Relaxed point defects in HfErN2 (Fd-3m)

Each is one defect in a periodic cell, named by the atoms that it adds and removes. Nearby atoms may have rearranged, and its site needn't be the most stable one. Unless it was free, the lattice is the bulk crystal's, which may come from another functional.

One N vacancy (Er16Hf16N31), relaxed in r2SCAN:
63
Lattice="0 9.301 0 -9.301 0 0 0 0 9.301" pbc="T T T"
Er -9.288 0.013 0.013
Hf -4.663 0.015 0.015
N -4.581 2.259 0.048
Hf -2.325 2.327 -0.001
Hf -9.286 4.638 0.015
Er -4.667 4.634 0.018
N -7.042 4.719 0.048
Hf -6.974 6.976 -0.001
Er -2.325 6.976 0.006
N -2.378 0.055 0.055
N -9.246 6.923 0.055
N -4.581 0.048 2.259
Hf -2.325 -0.001 2.327
Hf -4.581 2.318 2.318
N -2.381 2.271 2.271
Er -0.054 2.324 2.324
N -9.253 4.719 2.259
Hf -6.983 4.72 2.318
Er -2.325 4.656 2.326
N -7.03 6.92 2.271
Er -4.645 6.976 2.326
Hf -0.001 6.976 2.327
Er -6.977 9.247 2.324
N -4.707 4.594 2.391
N -2.267 7.034 2.388
N -0.063 9.238 2.391
Hf -9.286 0.015 4.638
Er -4.667 0.018 4.634
N -4.707 2.391 4.594
Er -9.282 4.634 4.634
N -6.909 4.594 4.594
Hf -4.673 4.628 4.628
Hf -2.326 6.975 4.646
N -0.067 7.032 4.597
N -2.269 9.234 4.597
N -7.042 0.048 4.719
N -9.253 2.259 4.719
Hf -6.983 2.318 4.72
Er -2.325 2.326 4.656
N -2.381 4.717 4.717
N -4.584 6.92 4.717
Er -6.975 6.976 4.656
N -9.246 0.055 6.923
N -7.03 2.271 6.92
N -4.584 4.717 6.92
N -2.384 6.917 6.917
Hf -6.974 -0.001 6.976
Er -2.325 0.006 6.976
Er -4.645 2.326 6.976
Hf -0.001 2.327 6.976
N -2.267 2.388 7.034
Hf -2.326 4.646 6.975
N -0.067 4.597 7.032
Er -6.975 4.656 6.976
Er -9.295 6.976 6.976
N -6.913 7.034 7.034
Hf -4.655 6.975 6.975
N -4.704 9.234 7.032
Er -6.977 2.324 9.247
N -0.063 2.391 9.238
N -2.269 4.597 9.234
N -4.704 7.032 9.234
N -6.91 9.238 9.238
